Relaxed structures from a DFT study of N on O's site in amorphous In-Ga-Zn oxide (In:Ga:Zn = 3:1:2)

They can include metastable forms and reference structures, such as a clean host or a free molecule. Learned potentials proposed many of the starting structures, and made any amorphous part.

A periodic cell (Ga12In36NO95Zn24, charge +1), relaxed in r2SCAN:
168
Lattice="12.9333 0 0 0 12.9333 0 0 0 12.9333" pbc="T T T"
O 7.094 6.794 0.122
O 7.983 4.197 0.317
O 7.067 10.649 0.343
Ga 1.043 5.095 0.401
O 5.169 3.029 0.486
O 7.692 0.727 0.626
Zn 3.322 2.669 0.927
O 10.278 3.026 0.927
In 6.1 4.918 0.915
O 4.255 5.734 0.861
O 12.193 5.152 0.954
O 10.687 12.693 1.01
O 1.753 6.728 1.128
In 8.871 11.616 1.104
Zn 11.183 6.811 1.2
Zn 8.508 7.743 1.162
Ga 12.482 11.834 1.219
O 0.222 0.605 1.26
O 12.145 8.546 1.317
In 1.311 8.855 1.293
Zn 5.919 9.237 1.302
O 1.906 3.911 1.513
O 9.62 9.671 1.641
O 1.694 10.958 1.917
In 3.615 11.781 1.945
O 5.587 12.578 2.045
O 3.075 0.969 2.126
In 10.857 1.475 2.247
In 8.949 4.301 2.222
O 9.563 6.404 2.214
Ga 7.275 1.055 2.449
O 7.174 8.376 2.543
In 3.133 5.425 2.587
Ga 11.152 9.433 2.638
O 4.77 10.056 2.732
O 8.764 2.195 2.849
O 12.167 10.925 2.837
O 6.927 4.915 2.902
O 8.078 12.286 3.01
In 1.196 1.225 3.056
In 12.515 4.569 3.133
O 12.531 2.517 3.16
O 1.666 8.629 3.384
Zn 4.201 1.802 3.548
O 6.098 1.832 3.589
O 12.132 6.627 3.603
O 4.294 6.803 3.642
In 6.264 11.277 3.646
O 4.072 3.827 3.731
O 10.449 4.321 3.768
In 6.435 6.821 3.837
Zn 8.521 8.906 3.86
O 1.452 5.279 3.988
O 10.663 0.492 4.103
In 1.063 10.676 4.077
In 3.709 8.736 4.184
O 10.464 8.832 4.218
In 10.214 6.416 4.349
Zn 9.493 2.58 4.641
O 0.62 12.717 4.602
O 2.519 1.742 4.719
In 6.224 3.637 4.65
O 3.105 10.655 4.81
O 8.322 7.129 4.868
In 0.764 7.286 4.867
O 7.828 10.382 4.923
In 9.123 12.193 4.888
In 2.375 3.797 5.154
O 5.566 8.333 5.291
O 5.577 12.156 5.416
O 6.156 5.536 5.598
O 8.18 3.711 5.651
O 0.229 9.511 5.661
Zn 11.222 9.777 5.706
In 11.854 0.595 5.829
O 8.346 0.889 5.821
O 2.619 7.547 5.937
Zn 1.862 0.438 6.006
O 10.82 2.465 6.133
In 4.43 6.479 6.239
Ga 4.177 11.244 6.19
O 5.417 2.409 6.259
O 10.672 11.645 6.28
O 0.687 3.472 6.382
O 10.334 5.792 6.451
O 3.506 4.585 6.646
In 8.09 5.677 6.594
In 6.936 9.21 6.591
In 6.501 0.708 6.728
O 12.898 6.532 6.746
In 11.837 4.33 6.866
O 2.939 12.246 7.056
O 0.383 0.749 7.408
In 9.109 2.647 7.393
O 4.963 10.069 7.434
Ga 4.482 3.289 7.546
O 11.035 9.125 7.544
O 7.596 7.493 7.607
Zn 0.222 9.708 7.619
Zn 1.649 6.928 7.664
Zn 11.228 7.166 7.761
Zn 1.341 2.502 7.905
O 7.878 10.567 7.926
O 3.255 2.017 8.235
O 4.519 7.098 8.201
In 10.054 10.852 8.241
O 7.648 1.587 8.341
O 8.524 4.485 8.353
O 5.397 12.777 8.368
Ga 3.605 0.209 8.524
O 11.006 3.308 8.649
O 5.426 4.483 8.563
O 1.615 8.706 8.691
In 3.708 8.905 8.745
O 2.332 5.704 8.982
O 12.622 10.907 9.066
In 6.189 10.982 9.142
Zn 0.466 12.673 9.147
O 9.926 6.956 9.282
Ga 8.171 7.411 9.334
Zn 10.163 4.895 9.445
Ga 4.168 5.587 9.43
O 12.201 5.859 9.473
O 9.83 12.378 9.526
O 0.978 3.301 9.621
Zn 7.058 4.222 9.604
Ga 0.856 5.178 9.916
N 2.375 12.413 9.853
In 8.127 0.775 10.121
Zn 12.068 2.518 10.053
O 2.545 10.947 10.114
O 4.976 9.635 10.244
O 7.325 6.103 10.398
O 7.616 8.823 10.422
In 0.762 9.745 10.561
O 12.553 0.705 10.73
O 4.179 3.913 10.77
O 4.317 6.82 10.795
O 7.034 12.014 10.811
O 7.109 2.761 10.941
Zn 11.139 6.923 10.858
Zn 2.414 3.327 10.953
O 12.14 8.531 11.074
O 9.627 1.405 11.408
In 6.083 7.728 11.402
In 10.856 12.595 11.408
O 5.006 0.935 11.522
O 10.223 5.032 11.452
Zn 7.944 10.36 11.461
Ga 5.371 2.748 11.581
O 1.65 5.318 11.637
In 3.084 0.218 11.659
Zn 3.775 9.97 11.8
O 12.545 3.204 11.892
Zn 8.49 5.772 12.03
O 9.653 10.957 12.056
O 2.062 8.939 12.202
O 2.237 1.949 12.319
Zn 0.318 1.525 12.492
In 3.204 6.985 12.492
In 10.979 9.406 12.536
O 12.433 11.064 12.463
Zn 8.49 2.396 12.633
O 9.991 7.516 12.611
Ga 11.165 4.026 12.655
O 3.967 11.648 12.787
In 6.042 12.506 12.787
O 4.758 8.586 12.869

A periodic cell (Ga12In36NO95Zn24, charge +1), relaxed in HSE06:
168
Lattice="12.9333 0 0 0 12.9333 0 0 0 12.9333" pbc="T T T"
O 7.109 6.75 0.109
O 7.962 4.157 0.337
O 7.067 10.669 0.345
Ga 1.071 5.133 0.414
O 5.146 3.049 0.468
O 7.67 0.728 0.641
Zn 3.305 2.645 0.92
O 10.278 3.048 0.936
In 6.096 4.9 0.935
O 4.28 5.761 0.882
O 12.22 5.161 0.955
O 1.782 6.761 1.112
Zn 8.523 7.7 1.143
In 8.855 11.621 1.108
O 10.621 12.743 1.103
Zn 11.204 6.827 1.189
Ga 12.346 11.893 1.24
O 0.224 0.591 1.262
O 12.17 8.56 1.33
In 1.326 8.872 1.308
Zn 5.936 9.245 1.318
O 1.941 3.942 1.499
O 9.646 9.705 1.644
In 3.642 11.782 1.939
O 1.789 10.903 1.975
O 3.066 0.964 2.144
O 5.584 12.577 2.055
In 8.946 4.296 2.227
O 9.587 6.379 2.199
In 10.83 1.527 2.289
Ga 7.263 1.055 2.459
O 7.201 8.341 2.527
In 3.155 5.423 2.594
Ga 11.167 9.444 2.64
O 4.804 10.056 2.757
O 12.201 10.922 2.83
O 8.752 2.2 2.855
O 6.932 4.916 2.909
O 8.06 12.284 3.014
In 1.181 1.202 3.055
O 12.545 2.527 3.13
In 12.506 4.57 3.129
O 1.669 8.602 3.402
Zn 4.181 1.822 3.557
O 6.085 1.86 3.574
O 12.133 6.606 3.631
O 4.314 6.814 3.618
In 6.261 11.29 3.664
O 4.07 3.841 3.75
O 10.447 4.308 3.767
In 6.44 6.818 3.839
Zn 8.528 8.899 3.853
O 1.451 5.271 3.966
O 10.657 0.51 4.126
In 1.093 10.67 4.072
In 3.714 8.719 4.185
O 10.471 8.836 4.207
In 10.215 6.395 4.336
O 0.615 12.71 4.599
O 2.483 1.767 4.714
Zn 9.434 2.528 4.678
In 6.219 3.642 4.656
O 3.114 10.615 4.833
O 8.335 7.105 4.856
In 0.775 7.272 4.866
O 7.822 10.372 4.919
In 9.114 12.194 4.87
In 2.355 3.81 5.149
O 5.569 8.309 5.3
O 5.572 12.158 5.422
O 6.16 5.536 5.597
O 8.168 3.71 5.677
O 0.237 9.541 5.656
Zn 11.235 9.774 5.699
In 11.84 0.578 5.841
O 8.307 0.878 5.769
O 2.636 7.51 5.924
Zn 1.848 0.447 5.999
O 10.795 2.44 6.16
Ga 4.176 11.241 6.19
O 5.427 2.417 6.263
In 4.441 6.463 6.252
O 10.64 11.646 6.264
O 0.671 3.514 6.39
O 10.343 5.781 6.443
O 3.498 4.579 6.629
In 8.096 5.683 6.587
In 6.924 9.198 6.584
In 6.498 0.718 6.717
O 12.901 6.578 6.744
In 11.804 4.306 6.845
O 2.94 12.253 7.037
O 0.371 0.759 7.394
In 9.11 2.684 7.424
O 4.963 10.066 7.426
Ga 4.464 3.287 7.534
O 11.018 9.148 7.538
O 7.608 7.495 7.6
Zn 0.255 9.735 7.601
Zn 1.659 6.925 7.657
Zn 11.23 7.181 7.75
Zn 1.327 2.525 7.904
O 7.841 10.542 7.924
O 3.24 2.01 8.199
O 4.514 7.076 8.207
In 9.981 10.834 8.187
O 7.699 1.542 8.317
O 5.391 12.783 8.348
O 8.526 4.507 8.355
Ga 3.596 0.211 8.504
O 11 3.336 8.648
O 5.398 4.471 8.563
O 1.662 8.713 8.68
In 3.74 8.887 8.731
O 2.324 5.707 8.993
O 12.695 10.891 9.07
In 6.164 10.996 9.129
Zn 0.487 12.67 9.147
O 9.928 6.979 9.283
Ga 8.17 7.41 9.332
Ga 4.152 5.57 9.45
Zn 10.183 4.93 9.458
O 12.2 5.888 9.508
O 9.806 12.326 9.5
O 0.967 3.315 9.622
Zn 7.04 4.225 9.582
Ga 0.848 5.186 9.922
N 2.403 12.407 9.856
In 8.113 0.756 10.114
Zn 12.067 2.525 10.052
O 2.564 10.97 10.119
O 4.978 9.64 10.218
O 7.326 6.096 10.383
O 7.618 8.8 10.447
In 0.815 9.706 10.519
O 12.531 0.694 10.704
O 4.161 3.888 10.754
O 4.335 6.798 10.817
O 7.016 12.01 10.792
O 7.099 2.758 10.916
Zn 11.135 6.98 10.862
Zn 2.384 3.344 10.993
O 12.171 8.573 11.102
In 10.848 12.559 11.338
O 9.6 1.343 11.406
In 6.104 7.696 11.41
O 5.019 0.938 11.54
O 10.219 5.035 11.473
Zn 7.938 10.367 11.455
In 3.11 0.219 11.643
Ga 5.369 2.753 11.574
O 1.641 5.298 11.639
Zn 3.8 9.978 11.793
O 12.514 3.172 11.893
Zn 8.458 5.692 12.015
O 9.64 10.971 12.068
O 2.086 8.953 12.209
O 2.228 1.917 12.312
Zn 0.304 1.496 12.48
In 3.247 7.017 12.517
O 12.351 11.132 12.496
Zn 8.497 2.366 12.64
O 10.031 7.556 12.619
In 10.994 9.438 12.55
Ga 11.179 4.04 12.669
O 3.98 11.661 12.784
In 6.045 12.511 12.794
O 4.801 8.593 12.854

A periodic cell (Ga12In36NO95Zn24, net moment 1 μB), relaxed in r2SCAN:
168
Lattice="12.9333 0 0 0 12.9333 0 0 0 12.9333" pbc="T T T"
O 7.134 6.745 0.206
O 8.012 4.137 0.286
O 7.094 10.59 0.338
Ga 1.087 4.932 0.501
O 7.666 0.713 0.665
Zn 3.321 2.523 0.675
In 6.108 4.826 0.794
O 10.286 2.97 0.936
O 10.705 12.623 0.913
O 4.307 5.68 1.025
O 12.234 5.059 1.07
In 8.905 11.538 1.105
Zn 11.175 6.695 1.229
Ga 12.708 11.696 1.247
O 0.195 0.56 1.265
O 1.781 6.549 1.319
Zn 8.509 7.745 1.263
Zn 5.925 9.237 1.347
O 12.116 8.434 1.377
In 1.28 8.674 1.391
O 1.994 3.708 1.541
O 9.62 9.586 1.628
O 1.623 10.947 1.905
In 3.574 11.791 2.007
O 3.096 0.973 2.1
O 5.579 12.571 2.126
In 10.853 1.37 2.212
In 8.913 4.254 2.245
O 9.551 6.362 2.266
Ga 7.253 0.999 2.524
O 7.155 8.39 2.628
In 3.136 5.334 2.702
Ga 11.12 9.365 2.671
O 8.763 2.137 2.826
O 4.736 10.041 2.754
O 12.146 10.847 2.838
O 6.882 4.878 2.872
In 1.204 1.319 2.983
O 8.046 12.172 2.965
O 12.454 2.466 3.171
In 12.475 4.501 3.333
Zn 4.142 1.895 3.508
O 6.04 1.947 3.518
O 1.612 8.641 3.463
O 12.115 6.575 3.742
O 4.253 6.819 3.74
In 6.223 11.251 3.708
O 10.382 4.288 3.8
In 6.399 6.775 3.818
O 4.093 3.867 3.939
O 10.669 0.261 3.967
Zn 8.464 8.881 4.017
O 1.458 5.206 4.09
In 1.008 10.7 4.11
In 3.672 8.772 4.217
O 10.423 8.841 4.278
In 10.168 6.347 4.396
O 0.624 12.751 4.523
O 2.434 1.827 4.659
Zn 9.379 2.516 4.652
In 6.194 3.663 4.749
O 3.076 10.716 4.785
In 9.06 12.17 4.846
O 8.285 7.086 4.892
In 0.77 7.24 4.925
O 7.746 10.374 5.027
O 8.088 0.913 5.4
In 2.418 3.799 5.399
O 5.52 8.396 5.367
O 5.499 12.248 5.404
O 6.13 5.609 5.647
In 11.795 0.552 5.707
O 8.181 3.77 5.679
Zn 11.188 9.866 5.724
O 0.181 9.654 5.756
Zn 1.832 0.482 5.95
O 2.558 7.622 5.98
O 10.703 2.273 6.07
Ga 4.112 11.345 6.184
In 4.408 6.618 6.257
O 10.544 11.689 6.292
O 0.526 3.716 6.404
O 5.55 2.64 6.547
O 10.313 5.863 6.537
In 8.044 5.706 6.641
In 6.507 0.813 6.687
In 6.816 9.252 6.74
O 3.525 4.785 6.804
O 12.843 6.796 6.876
O 2.865 12.291 7.081
O 0.257 0.707 7.3
In 9.221 2.744 7.409
In 12.039 4.802 7.384
O 2.996 2.176 7.454
O 4.903 10.262 7.502
Zn 10.98 7.411 7.622
O 10.931 9.3 7.598
O 7.669 7.549 7.689
Zn 0.203 9.867 7.691
Zn 1.034 2.453 7.755
Ga 4.43 3.442 7.808
Zn 1.624 7.111 7.791
O 7.756 10.648 8.014
O 8.003 1.283 8.145
O 4.449 7.487 8.203
In 9.869 10.978 8.225
O 5.337 0.089 8.342
Ga 3.57 0.608 8.294
O 8.449 4.469 8.393
O 10.979 3.35 8.709
O 5.402 4.779 8.713
O 1.584 8.843 8.745
In 3.607 9.295 8.905
O 2.357 5.859 9.086
Zn 0.444 12.758 9.139
O 12.729 10.976 9.206
In 6.084 11.238 9.189
Ga 4.184 6.021 9.294
O 10.038 6.87 9.289
O 12.424 5.641 9.449
Ga 8.287 7.404 9.409
N 2.277 0.378 9.638
O 0.97 3.211 9.555
Zn 9.982 4.82 9.574
O 9.908 12.382 9.628
Zn 7.001 4.315 9.703
O 4.189 2.698 9.777
In 8.253 0.812 10.094
Zn 12.003 2.518 10.146
Ga 1.079 5.023 10.088
O 5.139 9.681 10.309
Zn 2.433 2.377 10.427
O 7.499 6.08 10.488
O 2.637 10.718 10.543
O 7.79 8.731 10.575
O 7.107 2.64 10.747
Zn 11.384 6.771 10.749
In 0.761 9.771 10.732
O 12.501 0.71 10.788
O 7.139 12.068 10.812
O 4.521 6.541 10.999
O 12.18 8.434 11.108
Ga 5.346 2.374 11.217
O 9.705 1.467 11.426
Zn 7.968 10.401 11.393
O 4.983 0.606 11.528
O 10.369 5.012 11.496
In 6.186 7.706 11.479
In 3.089 12.645 11.463
In 10.872 12.57 11.537
O 1.729 5.356 11.781
Zn 3.789 9.789 11.937
O 12.68 3.213 11.957
Zn 8.65 5.844 12.149
O 9.699 10.863 12.056
O 2.315 1.586 12.197
O 2.063 8.705 12.386
Zn 0.398 1.455 12.486
O 12.519 10.919 12.495
In 3.232 6.847 12.599
In 10.966 9.282 12.552
Zn 8.546 2.317 12.713
Ga 11.251 3.963 12.728
O 9.98 7.409 12.679
O 5.011 3.138 12.88
O 4.816 8.468 12.928
O 4.017 11.476 12.929
In 6.05 12.415 12.883

A periodic cell (Ga12In36NO95Zn24, net moment 1 μB), relaxed in HSE06:
168
Lattice="12.9333 0 0 0 12.9333 0 0 0 12.9333" pbc="T T T"
O 4.863 8.469 0.004
O 4.039 11.487 0.006
O 7.144 6.713 0.203
O 8.002 4.123 0.292
O 7.118 10.617 0.335
Ga 1.105 4.916 0.502
O 7.602 0.765 0.662
Zn 3.312 2.489 0.653
In 6.109 4.798 0.788
O 10.557 12.754 0.813
O 10.28 2.988 0.941
O 4.323 5.665 1.017
O 12.251 5.058 1.062
In 8.914 11.532 1.102
Zn 11.177 6.692 1.227
O 0.2 0.487 1.268
O 1.805 6.508 1.34
Zn 8.525 7.717 1.262
Ga 0.018 11.6 1.263
O 12.132 8.411 1.417
In 1.285 8.593 1.431
Zn 5.947 9.257 1.369
O 2.024 3.701 1.522
O 9.668 9.615 1.621
O 1.719 10.921 1.958
In 3.625 11.803 2.009
O 3.085 0.96 2.117
O 5.594 12.577 2.139
In 10.83 1.357 2.201
In 8.909 4.241 2.245
O 9.563 6.333 2.265
Ga 7.24 1.007 2.523
O 7.185 8.37 2.622
In 3.16 5.317 2.697
Ga 11.149 9.393 2.681
O 8.76 2.134 2.821
O 4.769 10.059 2.79
O 12.223 10.837 2.822
O 6.883 4.877 2.866
O 8.046 12.171 2.949
In 1.187 1.284 2.991
O 12.457 2.457 3.091
In 12.459 4.477 3.31
Zn 4.122 1.912 3.515
O 6.025 1.979 3.494
O 1.609 8.622 3.492
O 4.272 6.835 3.699
In 6.234 11.282 3.734
O 10.381 4.274 3.796
O 12.118 6.533 3.767
In 6.408 6.768 3.808
O 10.68 0.237 3.951
O 4.088 3.878 3.953
Zn 8.476 8.875 4.028
O 1.453 5.172 4.062
In 3.688 8.764 4.225
In 1.037 10.691 4.158
O 10.437 8.871 4.274
In 10.173 6.317 4.391
O 0.631 12.745 4.538
O 2.399 1.85 4.649
Zn 9.342 2.49 4.658
In 6.19 3.667 4.747
O 3.081 10.675 4.833
In 9.057 12.178 4.824
O 8.303 7.065 4.877
In 0.8 7.162 4.908
O 7.743 10.374 5.023
O 8.03 0.885 5.341
In 2.401 3.804 5.399
O 5.525 8.377 5.378
O 5.489 12.253 5.414
O 6.137 5.611 5.638
In 11.781 0.52 5.709
O 8.173 3.773 5.685
Zn 11.187 9.876 5.746
O 0.174 9.742 5.801
Zn 1.826 0.508 5.969
O 2.568 7.583 5.954
O 10.664 2.21 6.064
Ga 4.11 11.356 6.207
In 4.424 6.617 6.261
O 10.508 11.706 6.29
O 0.518 3.756 6.423
O 5.537 2.644 6.539
O 10.322 5.874 6.537
In 8.052 5.715 6.626
In 6.505 0.83 6.679
In 6.803 9.258 6.741
O 3.528 4.793 6.775
O 12.849 6.829 6.864
O 2.892 12.341 7.089
O 0.234 0.719 7.301
O 2.966 2.197 7.432
In 9.242 2.778 7.412
In 12.057 4.858 7.401
O 4.9 10.262 7.506
Zn 10.955 7.441 7.613
O 10.872 9.324 7.604
O 7.661 7.551 7.68
Zn 0.245 9.907 7.715
Zn 1.005 2.47 7.76
Ga 4.405 3.449 7.783
Zn 1.636 7.141 7.781
O 7.733 10.643 8.011
O 8.023 1.303 8.1
O 4.434 7.485 8.196
In 9.826 10.999 8.21
O 5.347 0.097 8.331
Ga 3.59 0.668 8.312
O 8.446 4.49 8.378
O 10.986 3.386 8.692
O 1.621 8.859 8.747
O 5.338 4.752 8.756
In 3.626 9.297 8.924
O 2.345 5.857 9.074
Zn 0.4 12.762 9.149
O 12.741 10.962 9.241
In 6.08 11.254 9.186
Ga 4.162 6.038 9.299
O 10.025 6.891 9.292
O 12.425 5.665 9.449
Ga 8.27 7.414 9.404
N 2.273 0.332 9.624
O 0.957 3.222 9.569
Zn 9.981 4.845 9.569
O 9.863 12.387 9.617
O 4.159 2.589 9.73
Zn 6.987 4.325 9.674
In 8.211 0.838 10.051
Ga 1.072 5.039 10.088
Zn 11.981 2.53 10.159
O 5.124 9.737 10.3
Zn 2.41 2.397 10.456
O 7.498 6.081 10.479
O 7.755 8.733 10.57
O 2.617 10.688 10.61
O 7.06 2.636 10.683
Zn 11.374 6.799 10.745
O 12.451 0.698 10.792
In 0.757 9.777 10.765
O 7.151 12.08 10.794
O 4.504 6.599 10.987
Ga 5.325 2.348 11.184
O 12.212 8.425 11.159
O 9.663 1.536 11.349
Zn 7.994 10.411 11.382
In 3.104 12.616 11.445
O 4.98 0.586 11.526
O 10.379 5.019 11.499
In 6.203 7.684 11.504
In 10.778 12.637 11.537
O 1.729 5.351 11.781
O 12.661 3.179 11.975
Zn 3.801 9.781 11.974
O 9.739 10.849 12.036
Zn 8.651 5.824 12.146
O 2.295 1.534 12.182
Zn 0.373 1.411 12.49
O 2.098 8.667 12.464
In 3.252 6.84 12.616
In 10.998 9.292 12.585
O 12.597 10.844 12.564
Zn 8.56 2.302 12.73
Ga 11.253 3.969 12.736
O 9.986 7.429 12.692
O 4.978 3.149 12.822
In 6.063 12.423 12.879

A periodic cell (Ga12In36NO95Zn24, charge -1), relaxed in r2SCAN:
168
Lattice="12.9333 0 0 0 12.9333 0 0 0 12.9333" pbc="T T T"
O 7.125 6.76 0.206
O 8.02 4.163 0.286
O 7.082 10.614 0.318
Ga 1.073 4.877 0.486
O 7.634 0.745 0.65
Zn 3.331 2.503 0.676
In 6.11 4.837 0.794
O 10.274 2.971 0.941
O 10.628 12.673 0.867
O 4.296 5.663 1.023
O 12.224 5.052 1.084
In 8.885 11.547 1.091
Zn 11.166 6.686 1.242
Ga 12.842 11.644 1.24
O 0.175 0.53 1.266
O 1.768 6.496 1.34
Zn 8.509 7.744 1.267
Zn 5.94 9.246 1.336
O 12.102 8.422 1.391
In 1.267 8.601 1.407
O 1.989 3.681 1.554
O 9.619 9.605 1.625
O 1.658 10.923 1.902
In 3.591 11.796 1.972
O 3.098 0.955 2.124
O 5.587 12.577 2.103
In 10.848 1.352 2.201
In 8.912 4.25 2.25
O 9.542 6.36 2.283
Ga 7.232 1.004 2.51
O 7.162 8.398 2.63
In 3.128 5.312 2.706
Ga 11.118 9.387 2.668
O 4.743 10.045 2.737
O 8.747 2.136 2.827
O 12.172 10.848 2.818
O 6.88 4.878 2.873
In 1.198 1.318 2.97
O 8.04 12.181 2.962
O 12.444 2.456 3.158
In 12.475 4.49 3.328
Zn 4.133 1.892 3.523
O 6.031 1.939 3.535
O 1.602 8.624 3.471
O 12.114 6.563 3.746
O 4.26 6.819 3.703
In 6.221 11.256 3.695
O 10.384 4.279 3.803
In 6.401 6.778 3.817
O 10.66 0.257 3.97
O 4.091 3.865 3.957
Zn 8.468 8.88 4.025
O 1.456 5.181 4.108
In 1.018 10.69 4.12
In 3.68 8.752 4.206
O 10.426 8.856 4.274
In 10.171 6.333 4.409
O 0.62 12.74 4.498
O 2.419 1.83 4.653
Zn 9.369 2.503 4.652
In 6.19 3.666 4.756
O 3.085 10.686 4.767
O 8.291 7.088 4.899
In 0.783 7.205 4.925
In 9.049 12.172 4.852
O 7.739 10.375 5.025
O 8.077 0.911 5.412
In 2.423 3.781 5.436
O 5.524 8.387 5.369
O 5.492 12.246 5.389
O 6.131 5.618 5.637
In 11.795 0.546 5.709
O 8.182 3.778 5.675
Zn 11.183 9.868 5.732
O 0.175 9.67 5.765
Zn 1.814 0.482 5.933
O 2.574 7.606 5.968
O 10.692 2.263 6.07
Ga 4.114 11.326 6.167
In 4.423 6.614 6.294
O 10.535 11.69 6.3
O 0.532 3.68 6.432
O 10.322 5.851 6.544
O 5.563 2.668 6.565
In 6.481 0.826 6.685
In 8.038 5.706 6.65
In 6.813 9.257 6.748
O 3.52 4.789 6.829
O 12.856 6.782 6.868
O 2.837 12.253 7.029
O 0.26 0.687 7.285
O 3.03 2.167 7.438
In 9.222 2.748 7.411
In 12.061 4.786 7.407
O 4.9 10.259 7.499
Zn 10.997 7.399 7.622
O 10.909 9.289 7.596
O 7.671 7.554 7.694
Zn 0.205 9.88 7.695
Zn 1.068 2.411 7.794
Zn 1.634 7.111 7.79
Ga 4.439 3.451 7.853
O 7.763 10.651 8.017
O 7.978 1.305 8.143
O 4.449 7.508 8.224
In 9.888 10.983 8.247
O 5.303 0.084 8.318
Ga 3.5 0.54 8.283
O 8.457 4.473 8.392
O 5.472 4.867 8.615
O 10.98 3.351 8.723
O 1.572 8.841 8.722
In 3.603 9.306 8.935
O 2.382 5.889 9.104
O 12.693 10.959 9.22
In 6.082 11.254 9.177
Zn 0.519 12.709 9.17
Ga 4.214 6.016 9.301
O 10.047 6.864 9.289
O 12.45 5.674 9.437
Ga 8.3 7.409 9.411
N 2.26 0.474 9.636
O 0.942 3.256 9.55
Zn 9.979 4.815 9.583
O 9.88 12.404 9.633
Zn 6.99 4.333 9.689
O 4.183 2.949 9.829
In 8.227 0.847 10.091
Ga 1.102 5.034 10.084
Zn 12.046 2.52 10.152
O 5.188 9.681 10.308
Zn 2.427 2.307 10.364
O 7.512 6.087 10.49
O 2.656 10.607 10.547
O 7.832 8.728 10.595
O 7.089 2.676 10.746
Zn 11.403 6.757 10.742
In 0.755 9.746 10.732
O 12.488 0.712 10.814
O 7.136 12.086 10.805
O 4.547 6.521 11.013
O 12.176 8.418 11.129
Ga 5.314 2.432 11.215
O 9.684 1.515 11.407
Zn 7.969 10.42 11.373
In 3.084 12.64 11.362
O 4.984 0.644 11.46
O 10.386 5.019 11.5
In 6.19 7.729 11.468
In 10.841 12.611 11.549
O 1.714 5.381 11.789
O 12.714 3.223 12.009
Zn 3.787 9.782 11.964
O 9.707 10.862 12.038
O 2.343 1.572 12.233
Zn 8.654 5.859 12.15
O 2.058 8.666 12.423
Zn 0.441 1.436 12.476
O 12.543 10.885 12.512
In 3.228 6.826 12.599
In 10.962 9.285 12.559
Zn 8.527 2.337 12.709
Ga 11.249 3.952 12.734
O 9.967 7.413 12.703
In 6.034 12.452 12.838
O 5.043 3.117 12.928
O 4.819 8.466 12.931
O 4.012 11.513 12.883
